Relaxed point defects in GaS (R-3m)

Each is one defect in a periodic cell, named by the atoms that it adds and removes. Nearby atoms may have rearranged, and its site needn't be the most stable one. Unless it was free, the lattice is the bulk crystal's, which may come from another functional.

One Ga vacancy (Ga23S24, charge -1), relaxed in r2SCAN+rVV10:
47
Lattice="-5.3826 9.3229 0 -7.1768 2.0718 -7.7518 -8.971 1.0359 7.7518" pbc="T T T"
Ga -9.026 5.245 -6.577
Ga -10.739 8.21 -6.573
S -8.808 3.029 -6.01
S -12.547 9.501 -5.997
S -10.797 6.198 -5.383
S -8.987 5.182 -2.365
S -14.34 8.311 -2.392
S -10.771 8.27 -2.369
S -16.123 11.4 -2.38
S -7.167 2.08 -2.282
S -3.6 2.084 -2.297
S -12.573 5.17 -2.292
S -5.383 5.172 -2.301
S -7.006 8.392 -1.775
Ga -8.982 3.126 -1.252
Ga -10.775 6.208 -1.259
Ga -16.141 9.326 -1.308
Ga -12.55 9.303 -1.258
Ga -12.495 3.088 -1.226
Ga -5.374 3.121 -1.206
Ga -7.21 6.164 -1.218
Ga -14.336 6.287 -1.233
Ga -9.038 9.323 -1.22
Ga -16.158 9.315 1.145
Ga -12.487 3.107 1.163
Ga -8.98 3.125 1.201
Ga -5.389 3.109 1.247
Ga -7.188 6.148 1.173
Ga -10.75 6.222 1.196
Ga -14.317 6.274 1.156
Ga -12.547 9.303 1.196
Ga -9.033 9.343 1.168
S -14.522 4.042 1.712
S -16.144 7.262 2.241
S -8.955 7.261 2.234
S -17.929 10.35 2.243
S -14.363 10.349 2.226
S -5.407 1.033 2.32
S -7.192 4.122 2.332
S -10.757 4.163 2.312
S -12.538 7.246 2.308
S -10.738 6.235 5.332
S -8.984 2.934 5.949
S -12.72 9.403 5.954
Ga -10.796 4.226 6.527
Ga -12.508 7.187 6.531
Ga -8.965 1.046 7.723

One Ga vacancy (Ga23S24, charge -3), loosely relaxed in r2SCAN+rVV10:
47
Lattice="-5.3826 9.3229 0 -7.1768 2.0718 -7.7518 -8.971 1.0359 7.7518" pbc="T T T"
Ga -8.999 5.123 -6.554
Ga -10.828 8.293 -6.554
S -8.969 3.11 -5.568
S -12.556 9.318 -5.559
S -10.767 6.215 -5.471
S -7.155 2.089 -2.298
S -3.584 2.069 -2.287
S -12.576 5.173 -2.281
S -8.986 5.167 -2.309
S -5.383 5.19 -2.281
S -14.348 8.307 -2.315
S -10.785 8.283 -2.307
S -16.13 11.39 -2.314
S -7.179 8.29 -2.208
Ga -16.163 9.313 -1.264
Ga -12.565 9.329 -1.25
Ga -12.594 3.063 -1.229
Ga -8.973 3.104 -1.25
Ga -5.352 3.126 -1.227
Ga -14.41 6.212 -1.225
Ga -10.782 6.205 -1.244
Ga -7.199 6.251 -1.218
Ga -8.954 9.292 -1.218
Ga -8.961 3.108 1.182
Ga -5.368 3.118 1.214
Ga -12.605 3.155 1.201
Ga -14.333 6.156 1.205
Ga -10.739 6.23 1.19
Ga -7.109 6.222 1.209
Ga -16.19 9.303 1.172
Ga -12.552 9.334 1.181
Ga -8.931 9.376 1.209
S -10.733 4.149 2.243
S -14.327 4.159 2.223
S -16.15 7.247 2.236
S -12.535 7.278 2.245
S -8.957 7.257 2.24
S -14.379 10.343 2.223
S -17.949 10.36 2.239
S -5.412 1.047 2.267
S -7.186 4.111 2.269
S -10.761 6.211 5.412
S -8.977 3.121 5.508
S -12.549 9.312 5.497
Ga -10.721 4.149 6.52
Ga -12.525 7.29 6.517
Ga -14.334 10.367 7.444

One Ga vacancy (Ga23S24, charge -2, atomic moments summing to 0.7 μB), relaxed in r2SCAN+rVV10:
47
Lattice="-5.3826 9.3229 0 -7.1768 2.0718 -7.7518 -8.971 1.0359 7.7518" pbc="T T T"
Ga -9.027 5.213 -6.574
Ga -10.763 8.223 -6.567
S -8.878 3.069 -5.851
S -12.543 9.416 -5.831
S -10.786 6.201 -5.392
S -8.999 5.167 -2.358
S -14.336 8.32 -2.37
S -10.791 8.268 -2.361
S -16.11 11.393 -2.363
S -7.157 2.087 -2.285
S -3.6 2.084 -2.29
S -12.577 5.168 -2.28
S -5.383 5.175 -2.292
S -7.097 8.34 -1.966
Ga -8.976 3.119 -1.251
Ga -10.781 6.205 -1.256
Ga -16.151 9.318 -1.303
Ga -12.553 9.314 -1.256
Ga -12.516 3.07 -1.224
Ga -5.365 3.127 -1.204
Ga -7.22 6.188 -1.226
Ga -14.366 6.271 -1.227
Ga -9.022 9.305 -1.231
Ga -12.513 3.129 1.182
Ga -8.976 3.114 1.197
Ga -5.379 3.116 1.248
Ga -14.312 6.243 1.18
Ga -10.741 6.229 1.199
Ga -7.158 6.166 1.182
Ga -16.17 9.307 1.152
Ga -12.553 9.313 1.192
Ga -9.008 9.362 1.176
S -14.444 4.088 1.894
S -16.149 7.259 2.241
S -8.95 7.265 2.232
S -14.372 10.344 2.229
S -17.93 10.351 2.242
S -5.419 1.039 2.305
S -7.196 4.111 2.313
S -10.737 4.163 2.301
S -12.526 7.265 2.299
S -10.742 6.232 5.334
S -8.982 3.017 5.776
S -12.644 9.363 5.782
Ga -10.766 4.213 6.515
Ga -12.501 7.219 6.52
Ga -14.354 10.363 7.679

One S vacancy (Ga24S23, charge +2), loosely relaxed in r2SCAN+rVV10:
47
Lattice="-5.3826 9.3229 0 -7.1768 2.0718 -7.7518 -8.971 1.0359 7.7518" pbc="T T T"
Ga -12.796 11.258 -6.662
Ga -8.97 5.173 -6.543
Ga -10.765 8.278 -6.543
S -8.953 3.088 -5.458
S -12.553 9.346 -5.463
S -10.737 6.222 -5.444
S -7.167 2.077 -2.28
S -3.611 2.069 -2.277
S -12.532 5.198 -2.333
S -8.96 5.18 -2.298
S -5.397 5.163 -2.277
S -10.766 8.296 -2.301
S -14.351 8.308 -2.241
S -7.197 8.278 -2.229
S -16.136 11.407 -2.219
Ga -14.358 6.177 -1.361
Ga -12.612 3.134 -1.35
Ga -8.929 3.131 -1.194
Ga -5.39 3.103 -1.175
Ga -10.733 6.234 -1.229
Ga -7.179 6.181 -1.186
Ga -16.182 9.308 -1.196
Ga -12.528 9.344 -1.201
Ga -9.007 9.337 -1.189
Ga -12.348 2.99 1.09
Ga -14.34 6.483 1.076
Ga -8.909 3.103 1.243
Ga -10.767 6.209 1.203
Ga -16.128 9.328 1.24
Ga -9.03 9.304 1.249
Ga -12.535 9.363 1.239
Ga -5.372 3.11 1.262
Ga -7.215 6.175 1.252
S -10.789 4.128 2.283
S -16.115 7.212 2.301
S -12.576 7.224 2.295
S -8.994 7.233 2.317
S -17.951 10.397 2.295
S -14.35 10.357 2.318
S -5.384 1.041 2.364
S -7.162 4.141 2.369
S -9.005 3.117 5.421
S -12.57 9.295 5.419
S -10.775 6.214 5.46
Ga -14.327 10.375 6.405
Ga -10.804 4.149 6.532
Ga -12.578 7.219 6.532

One S vacancy (Ga24S23, charge -2), loosely relaxed in r2SCAN+rVV10:
47
Lattice="-5.3826 9.3229 0 -7.1768 2.0718 -7.7518 -8.971 1.0359 7.7518" pbc="T T T"
Ga -6.849 1.914 -6.512
Ga -8.845 5.1 -6.547
Ga -10.697 8.27 -6.521
S -8.807 3.019 -5.524
S -10.664 6.16 -5.503
S -12.572 9.147 -5.466
S -12.586 5.214 -2.351
S -7.243 8.253 -2.429
S -7.197 2.109 -2.284
S -3.596 2.085 -2.297
S -9.011 5.164 -2.294
S -5.376 5.175 -2.319
S -10.802 8.304 -2.279
S -14.402 8.36 -2.302
S -16.257 11.439 -2.113
Ga -7.198 6.223 -1.288
Ga -8.958 9.308 -1.27
Ga -9.006 3.121 -1.166
Ga -5.383 3.127 -1.216
Ga -10.827 6.205 -1.221
Ga -14.354 6.263 -1.178
Ga -12.6 9.348 -1.228
Ga -12.738 3.202 -1.073
Ga -16.179 9.325 -1.131
Ga -7.153 6.177 1.147
Ga -5.332 3.121 1.209
Ga -10.758 6.195 1.215
Ga -8.837 9.31 1.162
Ga -12.526 9.366 1.197
Ga -9.052 3.124 1.256
Ga -13.354 3.584 1.292
Ga -14.068 6.005 1.275
Ga -16.173 9.304 1.302
S -5.286 1.043 2.216
S -10.87 4.141 2.22
S -7.173 4.116 2.247
S -8.917 7.24 2.22
S -16.014 7.135 2.257
S -12.447 7.363 2.295
S -17.976 10.436 2.266
S -14.335 10.36 2.287
S -12.59 9.3 5.406
S -8.962 3.089 5.465
S -10.759 6.212 5.484
Ga -10.734 4.124 6.529
Ga -12.56 7.277 6.537
Ga -14.427 10.276 6.541

One S vacancy (Ga24S23, charge -4), loosely relaxed in r2SCAN+rVV10:
47
Lattice="-5.3826 9.3229 0 -7.1768 2.0718 -7.7518 -8.971 1.0359 7.7518" pbc="T T T"
Ga -6.861 2.304 -6.504
Ga -8.941 5.262 -6.53
Ga -10.776 8.416 -6.535
S -9.022 3.183 -5.538
S -10.802 6.304 -5.527
S -12.591 9.381 -5.494
S -7.328 8.259 -2.535
S -15.986 11.227 -2.518
S -7.137 2.041 -2.336
S -3.584 2.097 -2.337
S -12.58 5.116 -2.292
S -9.003 5.142 -2.319
S -5.375 5.203 -2.328
S -10.821 8.263 -2.293
S -14.359 8.071 -1.907
Ga -8.998 3.034 -1.317
Ga -5.371 3.119 -1.273
Ga -7.209 6.282 -1.345
Ga -8.983 9.308 -1.307
Ga -12.389 2.99 -1.23
Ga -10.842 6.151 -1.233
Ga -16.139 9.337 -1.166
Ga -12.569 9.303 -1.161
Ga -14.355 5.783 -0.647
Ga -9.008 3.13 1.114
Ga -5.356 3.184 1.142
Ga -7.122 6.351 1.084
Ga -8.928 9.401 1.134
Ga -12.813 3.388 1.166
Ga -10.806 6.248 1.196
Ga -12.524 9.34 1.246
Ga -16.27 9.425 1.261
Ga -14.298 5.261 1.934
S -7.176 4.213 2.099
S -5.347 1.142 2.223
S -10.686 4.175 2.22
S -8.932 7.307 2.156
S -14.357 10.418 2.231
S -12.457 7.347 2.287
S -16.266 7.408 2.279
S -18.029 10.538 2.308
S -12.559 9.329 5.435
S -8.966 3.062 5.531
S -10.756 6.217 5.487
Ga -10.725 4.121 6.545
Ga -12.55 7.317 6.522
Ga -14.499 10.235 6.585

One S vacancy (Ga24S23, charge -3, atomic moments summing to 0.6 μB), relaxed in r2SCAN+rVV10:
47
Lattice="-5.3826 9.3229 0 -7.1768 2.0718 -7.7518 -8.971 1.0359 7.7518" pbc="T T T"
Ga -6.873 2.03 -6.507
Ga -8.857 5.104 -6.54
Ga -10.663 8.272 -6.513
S -8.877 3.033 -5.515
S -10.694 6.136 -5.523
S -12.538 9.191 -5.493
S -7.256 8.218 -2.45
S -14.394 8.425 -2.427
S -7.187 2.114 -2.319
S -3.585 2.082 -2.312
S -12.596 5.214 -2.324
S -9.014 5.159 -2.283
S -5.372 5.177 -2.315
S -10.797 8.302 -2.304
S -16.3 11.471 -2.016
Ga -7.199 6.216 -1.272
Ga -12.612 9.345 -1.281
Ga -8.947 9.298 -1.299
Ga -8.995 3.112 -1.164
Ga -5.38 3.117 -1.24
Ga -10.837 6.208 -1.222
Ga -14.365 6.339 -1.226
Ga -16.141 9.318 -1.152
Ga -12.817 3.25 -0.888
Ga -8.85 9.313 1.137
Ga -5.324 3.092 1.184
Ga -14.148 6.023 1.192
Ga -10.745 6.158 1.213
Ga -7.121 6.185 1.167
Ga -12.547 9.339 1.155
Ga -8.99 3.133 1.254
Ga -16.157 9.225 1.279
Ga -13.463 3.711 1.515
S -5.317 1.017 2.183
S -10.74 4.144 2.25
S -12.457 7.344 2.242
S -8.913 7.254 2.197
S -7.111 4.107 2.25
S -16.01 7.099 2.268
S -17.892 10.23 2.314
S -14.331 10.34 2.253
S -8.965 3.087 5.46
S -10.757 6.214 5.493
S -12.587 9.315 5.452
Ga -10.722 4.12 6.527
Ga -12.558 7.285 6.551
Ga -14.448 10.268 6.564

One interstitial Ga atom (Ga25S24, charge +3), relaxed in r2SCAN+rVV10:
49
Lattice="-5.3826 9.3229 0 -7.1768 2.0718 -7.7518 -8.971 1.0359 7.7518" pbc="T T T"
Ga -8.966 5.116 -6.668
Ga -10.809 8.311 -6.674
Ga -7.191 2.045 -6.55
S -8.931 3.135 -5.458
S -10.676 6.259 -5.516
S -12.5 9.32 -5.449
Ga -8.966 7.253 -3.88
S -14.331 8.276 -2.369
S -16.142 11.419 -2.366
S -3.622 2.039 -2.299
S -7.167 2.076 -2.261
S -5.435 5.174 -2.309
S -12.532 5.195 -2.198
S -8.969 5.277 -2.224
S -10.674 8.232 -2.227
S -7.26 8.238 -2.24
Ga -16.159 9.315 -1.377
Ga -12.54 3.067 -1.235
Ga -8.996 3.053 -1.229
Ga -5.362 3.127 -1.208
Ga -14.374 6.25 -1.233
Ga -12.617 9.325 -1.237
Ga -7.126 6.185 -1.084
Ga -8.971 9.381 -1.088
Ga -10.789 6.194 -1.049
Ga -16.114 9.339 1.041
Ga -8.981 3.141 1.231
Ga -12.529 3.158 1.224
Ga -14.289 6.207 1.232
Ga -12.533 9.281 1.227
Ga -5.448 3.077 1.257
Ga -7.161 6.204 1.34
Ga -8.963 9.328 1.332
Ga -10.747 6.216 1.37
S -16.233 7.301 2.22
S -17.936 10.255 2.217
S -14.373 10.337 2.195
S -5.405 1.034 2.327
S -14.359 4.133 2.257
S -10.763 4.111 2.36
S -7.188 4.118 2.352
S -12.574 7.256 2.363
S -8.943 7.26 2.379
S -8.942 3.103 5.417
S -10.786 6.2 5.368
S -12.541 9.343 5.395
Ga -10.766 4.132 6.415
Ga -12.569 7.256 6.406
Ga -14.281 10.385 6.489

One interstitial Ga atom (Ga25S24, charge -1), loosely relaxed in r2SCAN+rVV10:
49
Lattice="-5.3826 9.3229 0 -7.1768 2.0718 -7.7518 -8.971 1.0359 7.7518" pbc="T T T"
Ga -10.816 8.336 -6.656
Ga -8.969 5.169 -6.613
Ga -7.115 2.122 -6.531
S -10.767 6.254 -5.581
S -8.929 3.15 -5.462
S -12.514 9.371 -5.475
Ga -8.746 7.443 -3.82
S -9.102 5.317 -2.616
S -7.106 1.952 -2.374
S -5.378 5.153 -2.397
S -12.55 5.256 -2.399
S -3.538 2.062 -2.32
S -14.328 8.323 -2.297
S -10.743 8.351 -2.173
S -15.99 11.528 -2.228
S -7.142 8.24 -1.951
Ga -5.396 3.104 -1.289
Ga -12.474 3.199 -1.312
Ga -14.325 6.232 -1.289
Ga -10.723 6.195 -1.29
Ga -16.093 9.443 -1.273
Ga -12.597 9.361 -1.142
Ga -8.917 9.401 -1.112
Ga -8.574 3.182 -1.048
Ga -7.317 5.355 -1.033
Ga -12.528 3.255 1.1
Ga -14.268 6.193 1.136
Ga -16.066 9.389 1.141
Ga -5.458 3.132 1.17
Ga -10.669 6.184 1.154
Ga -7.154 6.229 1.208
Ga -8.934 2.973 1.341
Ga -12.582 9.346 1.3
Ga -8.98 9.381 1.286
S -17.947 10.451 2.079
S -12.488 7.215 2.22
S -16.115 7.266 2.152
S -5.4 1.083 2.33
S -14.295 4.191 2.289
S -10.738 4.158 2.285
S -8.959 7.283 2.283
S -7.151 4.129 2.384
S -14.382 10.227 2.497
S -8.953 3.138 5.425
S -12.514 9.376 5.446
S -10.731 6.277 5.472
Ga -12.618 7.271 6.439
Ga -10.747 4.173 6.472
Ga -14.284 10.419 6.551

One interstitial Ga atom (Ga25S24, charge -3), loosely relaxed in r2SCAN+rVV10:
49
Lattice="-5.3826 9.3229 0 -7.1768 2.0718 -7.7518 -8.971 1.0359 7.7518" pbc="T T T"
Ga -10.195 8.057 -6.668
Ga -9.08 4.678 -6.478
Ga -7.212 1.989 -6.442
S -12.487 9.185 -5.647
S -10.741 6.105 -5.435
S -8.983 2.736 -5.121
S -14.133 8.201 -2.601
S -12.548 5.144 -2.264
S -9.026 5.183 -2.29
S -5.478 5.211 -2.326
S -16.181 11.391 -2.314
S -7.172 2.08 -2.25
S -3.57 2.176 -2.204
S -10.731 8.32 -2.157
S -7.196 8.338 -2.244
Ga -16.119 9.093 -1.718
Ga -14.391 6.267 -1.297
Ga -9.014 3.086 -1.195
Ga -5.394 3.178 -1.19
Ga -10.798 6.202 -1.191
Ga -7.238 6.231 -1.217
Ga -12.62 9.315 -1.227
Ga -12.588 3.062 -1.138
Ga -8.92 9.43 -1.136
Ga -16.916 8.159 0.332
Ga -16.294 10.406 1.048
Ga -14.446 6.207 1.138
Ga -9.101 3.028 1.235
Ga -5.387 3.154 1.238
Ga -10.822 6.199 1.225
Ga -7.168 6.199 1.199
Ga -12.689 9.338 1.213
Ga -12.597 3.057 1.309
Ga -8.926 9.299 1.285
S -5.414 1.013 2.202
S -7.23 4.141 2.25
S -16.238 7.03 2.245
S -12.644 7.249 2.21
S -14.397 4.189 2.259
S -10.814 4.194 2.331
S -9.016 7.192 2.254
S -14.262 10.369 2.482
S -18.234 10.549 2.668
S -10.955 6.332 5.016
S -9.012 3.132 5.441
S -12.622 9.423 5.49
Ga -12.546 7.28 6.445
Ga -10.677 4.336 6.601
Ga -14.405 10.449 6.621

One interstitial Ga atom (Ga25S24, charge -2, atomic moments summing to 0.4 μB), loosely relaxed in r2SCAN+rVV10:
49
Lattice="-5.3826 9.3229 0 -7.1768 2.0718 -7.7518 -8.971 1.0359 7.7518" pbc="T T T"
Ga -8.971 5.186 -6.608
Ga -10.809 8.348 -6.647
Ga -7.135 2.134 -6.55
S -10.774 6.271 -5.575
S -8.959 3.147 -5.487
S -12.54 9.375 -5.506
Ga -8.736 7.422 -3.822
S -9.06 5.304 -2.615
S -12.507 5.228 -2.454
S -7.087 1.936 -2.372
S -5.325 5.132 -2.403
S -3.509 2.054 -2.327
S -14.298 8.321 -2.268
S -10.687 8.327 -2.27
S -15.974 11.494 -2.209
S -7.137 8.225 -1.958
Ga -5.384 3.089 -1.274
Ga -12.455 3.203 -1.312
Ga -14.265 6.21 -1.298
Ga -10.699 6.2 -1.319
Ga -16.046 9.424 -1.223
Ga -12.538 9.349 -1.118
Ga -8.921 9.383 -1.14
Ga -8.589 3.116 -1.029
Ga -7.3 5.259 -1.016
Ga -12.549 3.274 1.098
Ga -14.284 6.189 1.117
Ga -10.722 6.213 1.129
Ga -5.477 3.14 1.172
Ga -7.202 6.243 1.18
Ga -16.055 9.409 1.187
Ga -12.65 9.422 1.3
Ga -9.037 9.382 1.26
Ga -8.949 2.986 1.355
S -17.95 10.463 2.094
S -16.129 7.281 2.174
S -12.527 7.263 2.202
S -5.423 1.099 2.341
S -14.315 4.191 2.284
S -10.772 4.191 2.279
S -8.999 7.299 2.283
S -7.171 4.149 2.393
S -14.434 10.281 2.594
S -8.931 3.141 5.426
S -10.709 6.276 5.495
S -12.501 9.371 5.455
Ga -12.601 7.26 6.447
Ga -10.728 4.169 6.48
Ga -14.289 10.415 6.534

One interstitial S atom (Ga24S25, charge +2), loosely relaxed in r2SCAN+rVV10:
49
Lattice="-5.3826 9.3229 0 -7.1768 2.0718 -7.7518 -8.971 1.0359 7.7518" pbc="T T T"
Ga -7.161 2.176 -6.591
Ga -10.761 8.302 -6.466
S -12.599 9.412 -5.55
S -8.977 3.083 -5.403
S -10.952 6.345 -5.189
Ga -8.975 5.287 -4.906
S -3.801 1.94 -2.543
S -8.978 5.217 -2.397
S -7.154 2.117 -2.271
S -12.616 5.194 -2.264
S -5.359 5.192 -2.3
S -14.353 8.33 -2.317
S -10.775 8.295 -2.296
S -7.175 8.337 -2.313
S -16.153 11.456 -2.346
Ga -8.976 3.117 -1.259
Ga -10.832 6.236 -1.253
Ga -7.158 6.263 -1.268
Ga -12.563 3.125 -1.211
Ga -5.341 3.145 -1.195
Ga -14.443 6.274 -1.221
Ga -8.988 9.31 -1.22
Ga -12.546 9.351 -1.222
Ga -15.995 9.469 -1.189
S -17.76 7.06 -0.309
Ga -12.569 3.124 1.216
Ga -5.328 3.11 1.244
Ga -8.964 3.162 1.181
Ga -14.399 6.225 1.226
Ga -10.75 6.237 1.177
Ga -7.202 6.263 1.168
Ga -16.162 9.35 1.25
Ga -12.561 9.347 1.202
Ga -9.014 9.4 1.217
S -7.165 4.193 2.211
S -12.55 7.254 2.231
S -8.986 7.294 2.245
S -14.337 10.417 2.245
S -5.402 1.06 2.315
S -14.362 4.171 2.283
S -10.764 4.173 2.274
S -17.942 10.377 2.301
S -15.967 7.394 2.546
S -8.744 2.984 5.126
S -12.547 9.309 5.451
Ga -10.756 3.768 5.558
S -10.755 6.217 5.73
Ga -14.329 10.388 6.475
Ga -12.683 7.332 6.614

One interstitial S atom (Ga24S25, charge -2), loosely relaxed in r2SCAN+rVV10:
49
Lattice="-5.3826 9.3229 0 -7.1768 2.0718 -7.7518 -8.971 1.0359 7.7518" pbc="T T T"
Ga -7.164 2.08 -6.463
Ga -8.899 5.349 -6.302
Ga -10.579 8.273 -6.296
S -8.975 3.156 -5.42
S -12.518 9.3 -5.415
S -9.081 7.181 -4.887
S -12.452 5.237 -2.587
S -7.312 1.993 -2.512
S -8.891 5.133 -2.305
S -14.443 8.279 -2.263
S -10.77 8.373 -2.302
S -16.197 11.318 -2.26
S -3.559 2.136 -2.169
S -5.31 5.177 -2.163
S -7.172 8.289 -2.221
Ga -12.559 3.233 -1.39
Ga -14.245 6.146 -1.395
Ga -10.719 6.237 -1.365
Ga -8.99 3.039 -1.269
Ga -5.559 3.005 -1.349
Ga -12.631 9.338 -1.27
Ga -7.137 6.192 -1.184
Ga -8.973 9.367 -1.188
Ga -16.231 9.272 -1.01
Ga -5.851 2.835 1.012
Ga -12.53 3.422 0.999
Ga -14.067 6.075 0.993
Ga -10.588 6.317 1.064
Ga -9.068 3.061 1.168
Ga -7.091 6.179 1.239
Ga -12.649 9.263 1.168
Ga -8.962 9.415 1.235
Ga -16.317 9.22 1.48
S -4.085 3.863 1.682
S -12.401 7.194 2.148
S -10.73 4.312 2.156
S -15.618 7.064 2.15
S -8.867 7.311 2.235
S -17.828 10.906 2.155
S -5.499 0.913 2.275
S -7.339 4.101 2.272
S -14.319 4.159 2.257
S -14.38 10.343 2.285
S -8.997 3.086 5.513
S -10.778 6.208 5.522
S -12.586 9.311 5.517
Ga -14.351 10.358 6.609
Ga -10.721 4.214 6.743
Ga -12.474 7.252 6.75

One interstitial S atom (Ga24S25, charge -4), loosely relaxed in r2SCAN+rVV10:
49
Lattice="-5.3826 9.3229 0 -7.1768 2.0718 -7.7518 -8.971 1.0359 7.7518" pbc="T T T"
Ga -6.723 1.907 -6.603
Ga -8.788 5.05 -6.536
Ga -10.525 8.189 -6.317
S -8.705 2.982 -5.539
S -10.652 5.907 -5.459
S -12.391 9.249 -5.354
S -8.878 8.543 -4.757
S -12.475 5.636 -2.695
S -7.291 2.015 -2.165
S -3.599 2.033 -2.188
S -5.503 5.007 -2.207
S -8.993 5.154 -2.17
S -16.276 11.455 -2.238
S -14.485 8.357 -2.099
S -10.806 8.306 -2.036
S -7.177 8.278 -2.018
Ga -13.138 3.285 -1.56
Ga -14.266 6.104 -1.349
Ga -5.459 2.991 -1.138
Ga -9.142 3.095 -1.123
Ga -10.898 6.03 -1.079
Ga -7.187 6.156 -1.094
Ga -12.657 9.29 -1.085
Ga -8.998 9.312 -1.062
Ga -16.311 9.482 -0.954
S -18.343 11.086 0.335
Ga -12.224 3.923 0.775
Ga -14.183 6.075 1.085
Ga -5.297 2.964 1.261
Ga -8.974 3.104 1.314
Ga -7.02 6.211 1.323
Ga -10.526 6.258 1.312
Ga -12.561 9.292 1.321
Ga -8.828 9.302 1.337
Ga -16.212 9.281 1.487
S -15.922 7.061 2.231
S -14.132 4.142 2.326
S -7.077 4.084 2.28
S -12.465 7.186 2.264
S -5.339 0.936 2.386
S -14.307 10.369 2.419
S -10.555 4.234 2.521
S -8.759 7.286 2.462
S -12.9 8.846 5.129
S -8.978 3.064 5.396
S -10.762 6.196 5.604
Ga -14.07 10.305 6.484
Ga -10.707 4.1 6.56
Ga -12.648 7.124 6.692

One interstitial S atom (Ga24S25, charge -1, atomic moments summing to 0.6 μB), loosely relaxed in r2SCAN+rVV10:
49
Lattice="-5.3826 9.3229 0 -7.1768 2.0718 -7.7518 -8.971 1.0359 7.7518" pbc="T T T"
Ga -7.152 2.088 -6.482
Ga -8.971 5.296 -6.43
Ga -10.667 8.225 -6.428
S -8.923 3.164 -5.428
S -12.486 9.336 -5.431
S -10.367 6.441 -5.087
S -3.34 2.036 -2.554
S -5.279 5.417 -2.573
S -7.186 2.062 -2.357
S -12.476 5.228 -2.303
S -8.867 5.19 -2.248
S -14.275 8.341 -2.197
S -7.133 8.316 -2.161
S -10.704 8.364 -2.241
S -16.069 11.438 -2.211
Ga -5.249 3.191 -1.956
Ga -12.499 3.175 -1.192
Ga -14.264 6.233 -1.193
Ga -7.029 6.18 -1.213
Ga -10.68 6.257 -1.231
Ga -8.933 9.459 -1.202
Ga -8.879 3.15 -1.134
Ga -16.089 9.361 -1.146
Ga -12.468 9.379 -1.127
S -4.66 3.56 0.129
Ga -12.498 3.175 1.228
Ga -14.261 6.231 1.224
Ga -7.023 6.163 1.229
Ga -10.669 6.259 1.185
Ga -8.941 9.469 1.241
Ga -8.913 3.126 1.314
Ga -16.091 9.363 1.275
Ga -12.505 9.363 1.32
Ga -6.13 2.668 1.426
S -8.849 7.311 2.161
S -14.312 4.166 2.311
S -10.732 4.224 2.286
S -12.466 7.232 2.276
S -16.001 7.282 2.279
S -17.847 10.468 2.29
S -14.326 10.371 2.392
S -5.323 0.861 2.592
S -7.299 4.279 2.573
S -8.9 3.138 5.54
S -10.691 6.258 5.519
S -12.497 9.364 5.543
Ga -10.743 4.183 6.613
Ga -12.518 7.245 6.616
Ga -14.286 10.397 6.605

One interstitial S atom (Ga24S25, charge -3, atomic moments summing to 0.6 μB), loosely relaxed in r2SCAN+rVV10:
49
Lattice="-5.3826 9.3229 0 -7.1768 2.0718 -7.7518 -8.971 1.0359 7.7518" pbc="T T T"
Ga -8.858 5.147 -6.471
Ga -6.913 2.011 -6.44
Ga -10.587 8.218 -6.382
S -8.826 3.066 -5.491
S -10.728 6.046 -5.414
S -12.42 9.254 -5.385
S -12.703 5.08 -2.576
S -15.987 11.259 -2.494
S -7.207 2 -2.172
S -3.593 1.978 -2.157
S -9.056 5.136 -2.158
S -14.371 8.208 -2.218
S -10.809 8.19 -2.153
S -5.446 5.079 -2.114
S -7.197 8.21 -2.117
Ga -12.648 2.909 -1.961
Ga -9.059 3.055 -1.162
Ga -14.306 6.09 -1.193
Ga -5.403 2.999 -1.124
Ga -7.274 6.142 -1.064
Ga -12.599 9.224 -1.138
Ga -9.032 9.183 -1.087
Ga -16.168 9.336 -1.102
Ga -10.999 6.022 -0.982
S -18.003 11.515 0.127
Ga -12.353 4.252 0.941
Ga -14.177 6.059 1.245
Ga -5.333 3.004 1.283
Ga -9.036 3.098 1.28
Ga -7.096 6.212 1.349
Ga -8.86 9.241 1.33
Ga -12.573 9.255 1.286
Ga -10.383 6.368 1.373
Ga -16.196 9.292 1.355
S -5.35 0.934 2.338
S -7.138 4.071 2.277
S -15.991 7.152 2.286
S -12.447 7.225 2.339
S -14.34 10.348 2.343
S -10.56 4.268 2.506
S -14.335 4.128 2.56
S -8.648 7.348 2.637
S -17.881 9.908 2.704
S -12.819 9.062 5.232
S -9 3.006 5.537
S -10.769 6.167 5.557
Ga -10.754 4.087 6.613
Ga -14.286 10.251 6.617
Ga -12.565 7.183 6.671

Ga in place of one S atom (Ga25S23, charge +1), loosely relaxed in r2SCAN+rVV10:
48
Lattice="-5.3826 9.3229 0 -7.1768 2.0718 -7.7518 -8.971 1.0359 7.7518" pbc="T T T"
Ga -8.993 5.148 -6.57
Ga -10.808 8.313 -6.546
Ga -7.248 2.015 -6.257
S -9.121 3.121 -5.46
S -10.705 6.258 -5.451
S -12.646 9.17 -5.423
Ga -5.517 2.94 -4.677
S -3.704 2.125 -2.392
S -5.406 5.132 -2.353
S -12.544 5.209 -2.41
S -7.163 2.113 -2.257
S -8.995 5.185 -2.325
S -14.388 8.298 -2.275
S -10.798 8.294 -2.321
S -16.17 11.392 -2.296
S -7.147 8.331 -2.163
Ga -12.555 3.18 -1.276
Ga -14.308 6.206 -1.267
Ga -10.793 6.215 -1.253
Ga -7.203 6.186 -1.252
Ga -9.033 9.355 -1.271
Ga -9.014 3.128 -1.229
Ga -16.194 9.323 -1.218
Ga -12.58 9.321 -1.227
Ga -5.393 3.139 -1.125
Ga -8.966 3.079 1.211
Ga -12.529 3.453 1.168
Ga -14.057 6.068 1.175
Ga -7.199 6.142 1.176
Ga -10.728 6.251 1.195
Ga -16.167 9.329 1.215
Ga -12.594 9.359 1.211
Ga -9.054 9.369 1.166
Ga -5.356 3.138 1.306
S -16.055 7.101 2.155
S -8.942 7.29 2.2
S -18.024 10.547 2.187
S -5.425 1.048 2.302
S -7.203 4.113 2.308
S -10.667 4.199 2.308
S -12.482 7.317 2.301
S -14.401 10.344 2.302
S -10.792 6.231 5.425
S -12.599 9.364 5.547
S -8.985 3.084 5.558
Ga -10.824 4.166 6.486
Ga -12.582 7.244 6.515
Ga -14.325 10.391 6.733
